Relaxed structures from a DFT study of interstitial H at the (110) twin boundary in MnP-type NiSi

They can include metastable forms and reference structures, such as a clean host or a free molecule. Learned potentials proposed many of the starting structures, and made any amorphous part.

A periodic cell (HNi72Si72), relaxed in r2SCAN with the first 24 atoms held:
145
Lattice="5.5689 6.1081 0 -5.5689 6.1081 0 0 0 25.0817" pbc="T T T"
Ni -0.311 5.533 0.007
Ni -0.311 11.641 0.007
Si -0.963 3.313 0.412
Si -0.963 9.421 0.412
Si -1.763 7.01 0.972
Si 3.806 7.011 0.972
Ni 0.387 1.621 1.335
Ni -2.457 4.832 1.305
Ni 3.112 4.832 1.305
Ni 0.387 7.729 1.335
Si -4.619 5.471 1.932
Si 0.95 5.47 1.932
Si -1.834 2.417 23.15
Si -1.834 8.524 23.15
Ni -2.398 4.675 23.747
Ni 3.171 4.675 23.747
Ni 0.327 1.778 23.777
Ni 0.327 7.886 23.777
Si 1.022 3.957 24.109
Si 1.022 10.065 24.109
Si -3.747 6.367 24.67
Si 1.822 6.367 24.67
Ni -3.096 8.587 25.075
Ni 2.473 8.587 25.075
Si 1.89 3.083 2.236
Si 1.891 9.19 2.238
Ni -0.347 3.761 2.731
Ni -0.344 9.868 2.731
Ni -3.112 6.901 2.861
Ni 2.458 6.9 2.865
Si -0.903 1.535 3.272
Si -0.903 7.643 3.272
Si -1.851 5.168 3.632
Si 3.723 5.168 3.628
Ni -2.44 2.943 4.196
Ni -5.222 5.924 4.163
Ni 0.346 5.925 4.161
Ni -2.438 9.052 4.194
Si 0.944 3.664 4.643
Si 0.945 9.775 4.648
Si -3.708 7.344 5.087
Si 1.861 7.344 5.093
Ni -0.338 1.967 5.533
Ni -0.336 8.077 5.534
Ni -3.122 5.088 5.577
Ni 2.449 5.087 5.566
Si -0.927 5.804 6.063
Si 4.648 5.802 6.07
Si -1.868 3.364 6.456
Si -1.86 9.477 6.458
Ni 0.329 4.077 6.941
Ni -2.437 7.205 7.002
Ni 3.13 7.197 7.01
Ni 0.344 10.194 6.951
Si 0.937 1.824 7.442
Si 0.934 7.938 7.449
Si 1.834 5.481 7.844
Si -3.712 5.5 7.887
Ni -0.347 6.229 8.325
Ni 5.24 6.217 8.336
Ni 2.441 3.248 8.373
Ni 2.448 9.355 8.379
Si -0.912 4.013 8.905
Si -0.92 10.099 8.889
Si 3.79 7.7 9.227
Si -1.891 7.632 9.265
Ni 0.362 2.269 9.68
Ni 0.316 8.38 9.675
Ni -2.43 5.4 9.815
Ni 3.141 5.382 9.772
H 2.284 6.729 9.848
Si -4.669 6.081 10.306
Si 0.702 6.076 10.348
Si 1.833 3.712 10.618
Si 1.829 9.808 10.615
Ni -3.167 7.546 11.206
Ni 2.394 7.547 11.203
Ni -0.332 10.44 11.237
Ni -0.339 4.293 11.282
Si -1.023 2.131 11.574
Si -1.026 8.265 11.576
Si -1.835 5.848 12.151
Si 3.759 5.844 12.165
Ni -2.484 3.627 12.547
Ni 3.085 3.633 12.542
Ni 0.318 0.575 12.556
Ni 0.299 6.692 12.572
Si 0.95 2.803 12.964
Si 0.951 8.915 12.971
Si -3.81 5.206 13.534
Si 1.756 5.211 13.53
Ni 2.46 7.387 13.843
Ni -0.39 4.5 13.903
Ni -3.117 7.389 13.852
Ni -0.394 10.606 13.888
Si -0.962 6.752 14.491
Si 4.621 6.757 14.482
Si -1.892 3.028 14.788
Si -1.895 9.138 14.788
Ni 0.346 2.354 15.287
Ni 0.343 8.459 15.284
Ni -2.462 5.319 15.421
Ni 3.114 5.324 15.413
Si 0.907 4.582 15.829
Si 0.902 10.685 15.828
Si -3.721 7.054 16.188
Si 1.85 7.053 16.185
Ni 2.439 3.169 16.749
Ni -0.349 6.298 16.718
Ni 5.221 6.299 16.714
Ni 2.438 9.275 16.748
Si -0.945 2.448 17.203
Si -0.946 8.556 17.202
Si -1.861 4.876 17.643
Si 3.708 4.879 17.64
Ni 0.339 4.147 18.083
Ni -2.449 7.136 18.132
Ni 3.119 7.137 18.132
Ni 0.338 10.255 18.083
Si -4.647 6.419 18.622
Si 0.923 6.419 18.623
Si 1.859 2.748 19.013
Si 1.859 8.857 19.013
Ni -0.339 2.032 19.504
Ni -0.339 8.139 19.503
Ni -3.128 5.021 19.554
Ni 2.442 5.021 19.554
Si -0.929 4.29 19.996
Si -0.929 10.398 19.995
Si -1.843 6.72 20.433
Si 3.726 6.72 20.433
Ni -2.441 2.869 20.92
Ni -5.226 5.998 20.886
Ni 0.343 5.998 20.887
Ni -2.44 8.977 20.92
Si 0.932 2.115 21.448
Si 0.932 8.223 21.448
Si -3.692 4.589 21.811
Si 1.878 4.589 21.811
Ni -0.329 3.847 22.22
Ni -0.33 9.955 22.22
Ni -3.132 6.816 22.35
Ni 2.436 6.816 22.35
Si -0.896 6.137 22.845
Si 4.673 6.137 22.845

A periodic cell (HNi72Si72), relaxed in r2SCAN with the first 24 atoms held:
145
Lattice="5.5689 6.1081 0 -5.5689 6.1081 0 0 0 25.0817" pbc="T T T"
Ni -0.311 5.533 0.007
Ni -0.311 11.641 0.007
Si -0.963 3.313 0.412
Si -0.963 9.421 0.412
Si -1.763 7.01 0.972
Si 3.806 7.011 0.972
Ni 0.387 1.621 1.335
Ni -2.457 4.832 1.305
Ni 3.112 4.832 1.305
Ni 0.387 7.729 1.335
Si -4.619 5.471 1.932
Si 0.95 5.47 1.932
Si -1.834 2.417 23.15
Si -1.834 8.524 23.15
Ni -2.398 4.675 23.747
Ni 3.171 4.675 23.747
Ni 0.327 1.778 23.777
Ni 0.327 7.886 23.777
Si 1.022 3.957 24.109
Si 1.022 10.065 24.109
Si -3.747 6.367 24.67
Si 1.822 6.367 24.67
Ni -3.096 8.587 25.075
Ni 2.473 8.587 25.075
Si 1.889 3.084 2.236
Si 1.889 9.192 2.237
Ni -0.347 3.763 2.732
Ni -0.346 9.871 2.732
Ni -3.113 6.902 2.859
Ni 2.455 6.902 2.861
Si -0.907 1.536 3.268
Si -0.905 7.644 3.269
Si -1.852 5.17 3.632
Si 3.718 5.17 3.631
Ni -2.441 2.946 4.194
Ni -5.224 5.925 4.159
Ni 0.344 5.925 4.16
Ni -2.44 9.054 4.192
Si 0.944 3.67 4.646
Si 0.944 9.779 4.649
Si -3.711 7.346 5.081
Si 1.856 7.346 5.084
Ni -0.342 1.972 5.522
Ni -0.339 8.08 5.526
Ni -3.121 5.091 5.577
Ni 2.447 5.09 5.575
Si -0.924 5.808 6.068
Si 4.646 5.808 6.067
Si -1.862 3.37 6.456
Si -1.854 9.481 6.45
Ni 0.336 4.089 6.947
Ni -2.441 7.208 6.995
Ni 3.125 7.207 6.994
Ni 0.339 10.198 6.952
Si 0.93 1.827 7.424
Si 0.926 7.942 7.439
Si -3.724 5.511 7.879
Si 1.838 5.512 7.872
Ni 2.443 3.251 8.348
Ni -0.344 6.233 8.333
Ni 5.229 6.231 8.328
Ni 2.437 9.364 8.367
Si -0.94 4.01 8.888
Si -0.933 10.12 8.898
Si 3.687 7.643 9.248
Si -1.876 7.645 9.255
Ni 0.321 2.264 9.636
Ni 0.331 8.389 9.668
Ni -2.439 5.417 9.799
Ni 3.131 5.427 9.772
Si -4.671 6.097 10.293
Si 0.896 6.104 10.29
Si 1.814 3.675 10.543
Si 1.834 9.817 10.607
Ni -0.334 4.356 11.213
Ni -3.167 7.571 11.192
Ni 2.414 7.557 11.196
Ni -0.337 10.463 11.24
Si -0.996 2.188 11.54
Si -1.016 8.277 11.556
H 2.288 4.789 12.028
Si -1.824 5.87 12.121
Si 3.829 5.954 12.133
Ni 0.351 0.595 12.547
Ni -2.469 3.644 12.529
Ni 0.307 6.699 12.548
Ni 3.078 3.621 12.556
Si 0.965 8.921 12.948
Si 0.925 2.772 13.009
Si -3.794 5.212 13.526
Si 1.72 5.257 13.624
Ni 2.471 7.392 13.833
Ni -0.386 4.49 13.894
Ni -3.105 7.393 13.857
Ni -0.394 10.619 13.869
Si -0.952 6.752 14.479
Si 4.628 6.758 14.48
Si -1.891 3.029 14.787
Si -1.882 9.143 14.794
Ni 0.346 2.346 15.31
Ni 0.352 8.46 15.274
Ni -2.451 5.319 15.416
Ni 3.121 5.32 15.415
Si 0.905 10.688 15.817
Si 0.893 4.561 15.861
Si -3.712 7.048 16.192
Si 1.855 7.056 16.188
Ni -0.345 6.3 16.719
Ni 5.225 6.298 16.714
Ni 2.439 9.278 16.746
Ni 2.448 3.166 16.755
Si -0.948 2.449 17.213
Si -0.934 8.556 17.2
Si -1.861 4.879 17.643
Si 3.713 4.879 17.643
Ni 0.339 4.148 18.098
Ni -2.446 7.139 18.134
Ni 3.12 7.138 18.137
Ni 0.343 10.259 18.08
Si -4.647 6.422 18.625
Si 0.925 6.421 18.625
Si 1.861 2.748 19.019
Si 1.859 8.861 19.013
Ni -0.338 2.033 19.51
Ni -0.337 8.141 19.503
Ni -3.128 5.023 19.555
Ni 2.444 5.021 19.555
Si -0.933 4.292 20.001
Si -0.925 10.398 19.995
Si -1.842 6.722 20.435
Si 3.727 6.72 20.436
Ni -2.441 2.868 20.921
Ni -5.225 5.999 20.888
Ni 0.344 5.998 20.888
Ni -2.438 8.978 20.921
Si 0.932 8.224 21.448
Si 0.934 2.116 21.452
Si -3.691 4.589 21.812
Si 1.879 4.589 21.812
Ni -0.329 3.847 22.221
Ni -0.329 9.956 22.221
Ni -3.132 6.816 22.351
Ni 2.436 6.817 22.351
Si -0.895 6.137 22.846
Si 4.673 6.137 22.846

A periodic cell (HNi72Si72), relaxed in r2SCAN with the first 24 atoms held:
145
Lattice="5.5689 6.1081 0 -5.5689 6.1081 0 0 0 25.0817" pbc="T T T"
Ni -0.311 5.533 0.007
Ni -0.311 11.641 0.007
Si -0.963 3.313 0.412
Si -0.963 9.421 0.412
Si -1.763 7.01 0.972
Si 3.806 7.011 0.972
Ni 0.387 1.621 1.335
Ni -2.457 4.832 1.305
Ni 3.112 4.832 1.305
Ni 0.387 7.729 1.335
Si -4.619 5.471 1.932
Si 0.95 5.47 1.932
Si -1.834 2.417 23.15
Si -1.834 8.524 23.15
Ni -2.398 4.675 23.747
Ni 3.171 4.675 23.747
Ni 0.327 1.778 23.777
Ni 0.327 7.886 23.777
Si 1.022 3.957 24.109
Si 1.022 10.065 24.109
Si -3.747 6.367 24.67
Si 1.822 6.367 24.67
Ni -3.096 8.587 25.075
Ni 2.473 8.587 25.075
Si 1.891 3.082 2.237
Si 1.89 9.19 2.237
Ni -0.345 3.759 2.731
Ni -0.346 9.868 2.731
Ni -3.111 6.9 2.861
Ni 2.457 6.9 2.863
Si -0.904 1.533 3.271
Si -0.902 7.641 3.272
Si -1.848 5.167 3.628
Si 3.718 5.167 3.633
Ni -2.44 2.941 4.195
Ni -5.224 5.919 4.16
Ni 0.349 5.921 4.161
Ni -2.439 9.049 4.195
Si 0.943 3.664 4.648
Si 0.943 9.77 4.647
Si -3.711 7.341 5.082
Si 1.863 7.339 5.091
Ni -0.339 1.963 5.529
Ni -0.338 8.071 5.531
Ni -3.118 5.082 5.567
Ni 2.45 5.082 5.578
Si -0.918 5.797 6.066
Si 4.649 5.797 6.071
Si -1.863 3.358 6.458
Si -1.863 9.468 6.46
Ni 0.339 4.076 6.95
Ni -2.438 7.197 6.991
Ni 3.131 7.193 7.008
Ni 0.338 10.183 6.95
Si 0.929 1.815 7.438
Si 0.931 7.927 7.444
Si -3.708 5.491 7.852
Si 1.847 5.492 7.882
Ni -0.338 6.212 8.331
Ni 5.234 6.209 8.34
Ni 2.438 3.233 8.376
Ni 2.445 9.343 8.375
Si -0.933 3.996 8.887
Si -0.939 10.085 8.893
Si -1.865 7.619 9.246
Si 3.689 7.619 9.274
Ni 0.316 2.282 9.653
Ni 0.331 8.358 9.671
Ni -2.431 5.384 9.8
Ni 3.136 5.396 9.797
Si -4.637 5.928 10.223
Si 0.886 6.073 10.301
Si 1.832 3.71 10.614
Si 1.86 9.747 10.627
H 0.789 1.361 11.018
Ni -3.142 7.506 11.17
Ni 2.39 7.521 11.214
Ni -0.325 10.425 11.24
Ni -0.328 4.323 11.252
Si -1.066 2.178 11.603
Si -1.018 8.257 11.562
Si -1.819 5.846 12.142
Si 3.751 5.837 12.122
Ni 3.077 3.621 12.532
Ni 0.299 0.59 12.575
Ni -2.489 3.643 12.566
Ni 0.307 6.692 12.557
Si 0.936 2.848 13.018
Si 0.943 8.921 12.977
Si -3.808 5.229 13.54
Si 1.772 5.231 13.527
Ni -0.392 4.53 13.915
Ni -3.124 7.414 13.852
Ni 2.457 7.41 13.86
Ni -0.393 10.622 13.894
Si -0.961 6.78 14.48
Si 4.615 6.767 14.493
Si -1.892 3.05 14.8
Si -1.895 9.157 14.788
Ni 0.341 2.372 15.305
Ni 0.342 8.479 15.292
Ni -2.458 5.343 15.423
Ni 3.113 5.338 15.421
Si 0.912 4.6 15.835
Si 0.904 10.705 15.831
Si -3.723 7.067 16.194
Si 1.849 7.07 16.19
Ni -0.349 6.313 16.715
Ni 5.219 6.313 16.722
Ni 2.438 3.182 16.753
Ni 2.435 9.291 16.755
Si -0.952 2.462 17.213
Si -0.948 8.569 17.206
Si -1.859 4.891 17.644
Si 3.709 4.889 17.645
Ni 0.339 4.158 18.087
Ni -2.449 7.147 18.135
Ni 3.118 7.147 18.137
Ni 0.338 10.267 18.087
Si -4.646 6.428 18.627
Si 0.921 6.428 18.623
Si 1.857 2.758 19.016
Si 1.856 8.866 19.016
Ni -0.34 2.039 19.508
Ni -0.34 8.147 19.506
Ni -3.128 5.029 19.556
Ni 2.44 5.029 19.555
Si -0.931 4.296 19.998
Si -0.931 10.404 19.998
Si -1.843 6.726 20.435
Si 3.726 6.725 20.437
Ni -2.441 2.873 20.921
Ni -5.227 6.002 20.889
Ni 0.342 6.002 20.888
Ni -2.441 8.982 20.921
Si 0.932 8.227 21.45
Si 0.932 2.119 21.45
Si -3.692 4.592 21.812
Si 1.876 4.592 21.812
Ni -0.331 3.849 22.221
Ni -0.331 9.957 22.221
Ni -3.133 6.818 22.351
Ni 2.435 6.819 22.351
Si -0.897 6.138 22.846
Si 4.672 6.139 22.846

A slab (HNi72Si72), relaxed in r2SCAN with the first 24 atoms held:
145
Lattice="5.5689 6.1081 0 -5.5689 6.1081 0 0 0 37.12" pbc="T T F"
Si -1.821 2.359 17.306
Si -1.821 8.467 17.306
Ni 0.339 1.717 17.931
Ni -2.386 4.613 17.909
Ni 3.183 4.613 17.909
Ni 0.339 7.825 17.931
Si 1.032 3.9 18.268
Si 1.032 10.008 18.268
Si -3.737 6.305 18.835
Si 1.832 6.305 18.835
Ni -0.304 5.476 19.248
Ni -3.089 8.527 19.225
Ni 2.48 8.527 19.225
Ni -0.304 11.584 19.248
Si -0.96 3.261 19.644
Si -0.96 9.369 19.644
Si -1.754 6.962 20.218
Si 3.815 6.962 20.218
Ni -2.452 4.786 20.535
Ni 3.117 4.786 20.535
Ni 0.395 1.574 20.56
Ni 0.395 7.682 20.56
Si -4.607 5.432 21.175
Si 0.962 5.431 21.175
Si -1.677 5.706 6.491
Si 3.892 5.706 6.491
Ni 0.268 0.657 6.888
Ni -2.466 3.619 6.943
Ni 3.103 3.619 6.943
Ni 0.268 6.766 6.888
Si 0.973 2.775 7.089
Si 0.973 8.883 7.089
Si -3.854 5.21 7.542
Si 1.715 5.21 7.542
Ni -3.096 7.348 8.021
Ni 2.473 7.348 8.021
Ni -0.346 4.44 8.071
Ni -0.346 10.548 8.071
Si -0.966 6.732 8.691
Si 4.604 6.732 8.691
Si -1.859 2.961 8.978
Si -1.859 9.069 8.978
Ni 0.362 2.293 9.464
Ni -2.451 5.236 9.476
Ni 3.118 5.236 9.476
Ni 0.362 8.401 9.464
Si 0.936 4.528 9.973
Si 0.936 10.636 9.973
Si -3.68 6.986 10.336
Si 1.889 6.986 10.336
Ni 2.451 3.123 10.918
Ni -0.331 6.234 10.872
Ni 5.238 6.234 10.872
Ni 2.451 9.231 10.919
Si -0.925 2.387 11.379
Si -0.925 8.496 11.379
Si -1.856 4.837 11.763
Si 3.713 4.837 11.763
Ni 0.349 4.098 12.25
Ni -2.437 7.088 12.316
Ni 3.132 7.088 12.316
Ni 0.349 10.206 12.251
Si -4.626 6.364 12.77
Si 0.942 6.364 12.77
Si 1.857 2.691 13.177
Si 1.857 8.8 13.177
Ni -0.328 1.969 13.664
Ni -3.115 4.953 13.698
Ni 2.454 4.953 13.698
Ni -0.328 8.077 13.664
Si -0.922 4.228 14.151
Si -0.922 10.336 14.151
Si -1.835 6.653 14.597
Si 3.734 6.653 14.597
Ni -5.215 5.933 15.037
Ni 0.354 5.933 15.037
Ni -2.43 2.807 15.075
Ni -2.43 8.915 15.074
Si 0.942 2.053 15.608
Si 0.942 8.161 15.608
Si -3.676 4.53 15.966
Si 1.893 4.53 15.965
Ni -0.318 3.789 16.379
Ni -0.318 9.898 16.38
Ni -3.121 6.757 16.514
Ni 2.448 6.757 16.514
Si -0.886 6.075 16.999
Si 4.683 6.076 17
Si 1.896 3.036 21.464
Si 1.899 9.142 21.469
Ni -0.344 3.725 21.955
Ni -0.338 9.831 21.959
Ni -3.107 6.862 22.109
Ni 2.464 6.859 22.117
Si -0.89 1.496 22.508
Si -0.891 7.601 22.504
Si -1.842 5.13 22.865
Si 3.737 5.13 22.858
Ni -2.434 2.903 23.434
Ni -5.215 5.884 23.413
Ni 0.353 5.883 23.41
Ni -2.432 9.012 23.424
Si 0.956 3.627 23.857
Si 0.958 9.74 23.869
Si -3.72 7.319 24.333
Si 1.854 7.317 24.346
Ni -0.333 1.938 24.758
Ni -3.114 5.064 24.802
Ni 2.461 5.066 24.779
Ni -0.328 8.047 24.751
Si -0.933 5.801 25.319
Si 4.651 5.805 25.336
Si -1.86 3.34 25.692
Si -1.844 9.459 25.669
Ni 0.345 4.08 26.105
Ni 0.357 10.195 26.133
Ni -2.438 7.208 26.215
Ni 3.136 7.196 26.243
Si 0.906 1.818 26.717
Si 0.914 7.935 26.714
Si -3.708 5.494 27.105
Si 1.829 5.491 27.053
Ni 2.434 3.248 27.557
Ni -0.32 6.204 27.609
Ni 5.261 6.207 27.644
Ni 2.447 9.355 27.611
Si -0.952 3.992 28.009
Si -1 10.107 28.001
Si -1.811 7.636 28.493
Si 3.795 7.663 28.519
Ni 0.337 2.369 28.926
Ni -2.411 5.438 28.949
Ni 3.1 5.496 28.901
Ni 0.292 8.469 28.898
Si -4.504 6.291 29.549
Si 0.996 6.32 29.537
Si 1.868 3.849 29.819
Si 1.721 10.015 29.866
Ni -0.336 10.799 30.014
Ni -0.212 4.602 30.09
Ni 2.361 7.916 30.125
Ni -3.152 7.857 30.19
Si -1.413 9.052 30.649
Si -1.554 3.064 30.685
H 0.075 5.865 30.933

A slab (HNi72Si72), relaxed in r2SCAN with the first 24 atoms held:
145
Lattice="5.5689 6.1081 0 -5.5689 6.1081 0 0 0 37.12" pbc="T T F"
Si -1.821 2.359 17.306
Si -1.821 8.467 17.306
Ni 0.339 1.717 17.931
Ni -2.386 4.613 17.909
Ni 3.183 4.613 17.909
Ni 0.339 7.825 17.931
Si 1.032 3.9 18.268
Si 1.032 10.008 18.268
Si -3.737 6.305 18.835
Si 1.832 6.305 18.835
Ni -0.304 5.476 19.248
Ni -3.089 8.527 19.225
Ni 2.48 8.527 19.225
Ni -0.304 11.584 19.248
Si -0.96 3.261 19.644
Si -0.96 9.369 19.644
Si -1.754 6.962 20.218
Si 3.815 6.962 20.218
Ni -2.452 4.786 20.535
Ni 3.117 4.786 20.535
Ni 0.395 1.574 20.56
Ni 0.395 7.682 20.56
Si -4.607 5.432 21.175
Si 0.962 5.431 21.175
H 0.143 2.054 5.985
Si -1.687 5.713 6.493
Si 3.869 5.692 6.501
Ni 0.256 0.659 6.854
Ni -2.487 3.639 6.945
Ni 0.254 6.776 6.879
Ni 3.102 3.618 6.97
Si 0.958 8.895 7.079
Si 1.01 2.785 7.167
Si -3.86 5.225 7.545
Si 1.696 5.226 7.537
Ni 2.467 7.357 8.007
Ni -0.356 4.452 8.076
Ni -3.087 7.344 8.054
Ni -0.356 10.568 8.066
Si -0.954 6.732 8.7
Si 4.588 6.734 8.687
Si -1.869 2.971 8.968
Si -1.832 9.067 8.993
Ni 0.352 2.291 9.434
Ni -2.457 5.248 9.48
Ni 3.104 5.23 9.458
Ni 0.372 8.403 9.47
Si 0.924 4.537 9.982
Si 0.93 10.643 9.971
Si -3.689 6.992 10.347
Si 1.897 6.987 10.34
Ni 2.447 3.13 10.909
Ni -0.33 6.246 10.885
Ni 5.233 6.242 10.866
Ni 2.451 9.241 10.913
Si -0.924 2.399 11.37
Si -0.922 8.505 11.384
Si -1.859 4.846 11.767
Si 3.703 4.848 11.759
Ni 0.347 4.109 12.254
Ni -2.44 7.1 12.317
Ni 3.134 7.099 12.318
Ni 0.344 10.219 12.252
Si -4.629 6.374 12.768
Si 0.947 6.375 12.777
Si 1.856 2.704 13.174
Si 1.857 8.813 13.174
Ni -0.329 1.977 13.662
Ni -3.118 4.962 13.7
Ni 2.454 4.962 13.702
Ni -0.329 8.085 13.665
Si -0.926 4.236 14.152
Si -0.925 10.343 14.151
Si -1.835 6.66 14.598
Si 3.734 6.662 14.598
Ni -5.217 5.94 15.035
Ni 0.353 5.938 15.04
Ni -2.431 2.814 15.075
Ni -2.431 8.922 15.074
Si 0.941 2.058 15.608
Si 0.941 8.166 15.609
Si -3.679 4.535 15.966
Si 1.891 4.534 15.968
Ni -0.32 3.793 16.38
Ni -0.32 9.901 16.379
Ni -3.123 6.761 16.513
Ni 2.447 6.761 16.513
Si -0.887 6.077 17.001
Si 4.682 6.077 17
Si 1.897 3.034 21.468
Si 1.897 9.143 21.468
Ni -0.342 3.723 21.956
Ni -0.342 9.832 21.956
Ni -3.105 6.86 22.112
Ni 2.463 6.86 22.112
Si -0.891 1.495 22.507
Si -0.891 7.603 22.507
Si -1.838 5.13 22.864
Si 3.731 5.13 22.864
Ni -2.435 2.901 23.431
Ni -5.215 5.883 23.407
Ni 0.354 5.883 23.407
Ni -2.435 9.01 23.431
Si 0.954 3.628 23.864
Si 0.954 9.736 23.864
Si -3.718 7.315 24.341
Si 1.851 7.315 24.341
Ni -0.332 1.936 24.758
Ni -3.112 5.062 24.792
Ni 2.457 5.062 24.792
Ni -0.332 8.044 24.758
Si -0.926 5.799 25.323
Si 4.643 5.799 25.323
Si -1.859 3.34 25.685
Si -1.859 9.448 25.685
Ni 0.351 4.076 26.116
Ni 0.351 10.184 26.116
Ni -2.435 7.199 26.231
Ni 3.134 7.199 26.231
Si 0.909 1.817 26.721
Si 0.909 7.925 26.721
Si -3.726 5.487 27.082
Si 1.843 5.487 27.081
Ni 2.44 3.238 27.599
Ni -0.316 6.191 27.611
Ni 5.254 6.191 27.612
Ni 2.44 9.346 27.6
Si -0.97 3.975 27.994
Si -0.97 10.083 27.994
Si -1.795 7.627 28.52
Si 3.775 7.628 28.521
Ni 0.312 2.348 28.911
Ni -2.429 5.445 28.912
Ni 3.14 5.445 28.911
Ni 0.311 8.457 28.911
Si -4.5 6.296 29.512
Si 1.068 6.296 29.511
Si 1.751 3.905 29.875
Si 1.75 10.013 29.875
Ni -0.296 4.685 30.009
Ni -0.297 10.794 30.008
Ni -3.198 7.905 30.161
Ni 2.37 7.905 30.16
Si -1.511 3.046 30.623
Si -1.51 9.154 30.623

A slab (HNi72Si72), relaxed in r2SCAN with the first 24 atoms held:
145
Lattice="5.5689 6.1081 0 -5.5689 6.1081 0 0 0 37.12" pbc="T T F"
Si -1.821 2.359 17.306
Si -1.821 8.467 17.306
Ni 0.339 1.717 17.931
Ni -2.386 4.613 17.909
Ni 3.183 4.613 17.909
Ni 0.339 7.825 17.931
Si 1.032 3.9 18.268
Si 1.032 10.008 18.268
Si -3.737 6.305 18.835
Si 1.832 6.305 18.835
Ni -0.304 5.476 19.248
Ni -3.089 8.527 19.225
Ni 2.48 8.527 19.225
Ni -0.304 11.584 19.248
Si -0.96 3.261 19.644
Si -0.96 9.369 19.644
Si -1.754 6.962 20.218
Si 3.815 6.962 20.218
Ni -2.452 4.786 20.535
Ni 3.117 4.786 20.535
Ni 0.395 1.574 20.56
Ni 0.395 7.682 20.56
Si -4.607 5.432 21.175
Si 0.962 5.431 21.175
Si -1.678 5.713 6.49
Si 3.891 5.713 6.49
Ni 0.268 0.663 6.887
Ni -2.466 3.625 6.941
Ni 3.103 3.625 6.941
Ni 0.268 6.772 6.887
Si 0.973 2.781 7.088
Si 0.973 8.889 7.088
Si -3.854 5.216 7.542
Si 1.715 5.216 7.542
Ni -3.096 7.353 8.019
Ni 2.473 7.353 8.019
Ni -0.346 4.446 8.07
Ni -0.346 10.554 8.07
Si -0.966 6.737 8.691
Si 4.603 6.737 8.691
Si -1.859 2.967 8.977
Si -1.859 9.075 8.977
Ni 0.361 2.298 9.463
Ni -2.451 5.242 9.475
Ni 3.118 5.242 9.475
Ni 0.361 8.406 9.463
Si 0.935 4.534 9.972
Si 0.935 10.642 9.972
Si -3.68 6.991 10.335
Si 1.889 6.991 10.335
Ni 2.45 3.128 10.917
Ni -0.331 6.239 10.872
Ni 5.237 6.239 10.872
Ni 2.45 9.236 10.917
Si -0.926 2.392 11.378
Si -0.926 8.5 11.378
Si -1.857 4.842 11.762
Si 3.712 4.842 11.762
Ni 0.348 4.102 12.25
Ni 0.348 10.21 12.25
Ni -2.437 7.093 12.315
Ni 3.131 7.093 12.315
Si -4.627 6.368 12.77
Si 0.942 6.368 12.77
Si 1.857 2.696 13.176
Si 1.857 8.804 13.176
Ni -0.328 1.973 13.664
Ni -3.115 4.957 13.697
Ni 2.454 4.957 13.697
Ni -0.328 8.081 13.664
Si -0.923 4.231 14.15
Si -0.923 10.339 14.15
Si -1.835 6.657 14.596
Si 3.734 6.656 14.596
Ni -5.215 5.935 15.037
Ni 0.354 5.936 15.037
Ni -2.43 2.81 15.074
Ni -2.43 8.918 15.074
Si 0.942 2.055 15.607
Si 0.942 8.164 15.607
Si -3.677 4.532 15.966
Si 1.892 4.532 15.966
Ni -0.319 3.79 16.379
Ni -0.318 9.899 16.38
Ni -3.121 6.759 16.513
Ni 2.447 6.759 16.513
Si -0.886 6.076 17
Si 4.683 6.076 16.999
Si 1.896 3.036 21.468
Si 1.896 9.144 21.468
Ni -0.345 3.725 21.954
Ni -0.341 9.833 21.96
Ni -3.107 6.863 22.108
Ni 2.463 6.861 22.112
Si -0.891 1.495 22.507
Si -0.893 7.604 22.506
Si -1.842 5.131 22.868
Si 3.729 5.129 22.863
Ni -2.435 2.903 23.431
Ni -5.216 5.881 23.409
Ni 0.353 5.884 23.409
Ni -2.435 9.012 23.433
Si 0.952 3.628 23.861
Si 0.956 9.739 23.869
Si -3.724 7.316 24.332
Si 1.851 7.316 24.338
Ni -0.335 1.934 24.757
Ni -3.111 5.061 24.807
Ni 2.457 5.061 24.792
Ni -0.332 8.048 24.758
Si -0.933 5.799 25.313
Si 4.647 5.797 25.325
Si -1.861 3.336 25.692
Si -1.852 9.459 25.689
Ni 0.347 4.082 26.111
Ni 0.36 10.19 26.129
Ni -2.437 7.208 26.21
Ni 3.135 7.196 26.225
Si 0.912 1.815 26.716
Si 0.915 7.933 26.715
Si -3.7 5.494 27.118
Si 1.831 5.495 27.087
Ni 2.428 3.242 27.592
Ni -0.327 6.201 27.583
Ni 5.263 6.196 27.619
Ni 2.441 9.355 27.621
Si -0.963 3.981 27.996
Si -0.972 10.089 28.005
Si -1.82 7.628 28.483
Si 3.761 7.617 28.485
Ni 0.302 2.349 28.942
Ni 3.127 5.454 28.916
Ni 0.291 8.422 28.909
Ni -2.411 5.434 29.014
Si 1.005 6.248 29.544
Si -4.518 6.278 29.532
Si 1.791 3.886 29.872
Si 1.722 9.951 29.887
Ni -0.309 10.774 30.027
Ni -0.323 4.558 30.072
Ni 2.368 7.864 30.146
Ni -3.189 7.878 30.166
H -1.576 5.426 30.481
Si -1.467 9.083 30.626
Si -1.372 2.768 30.674
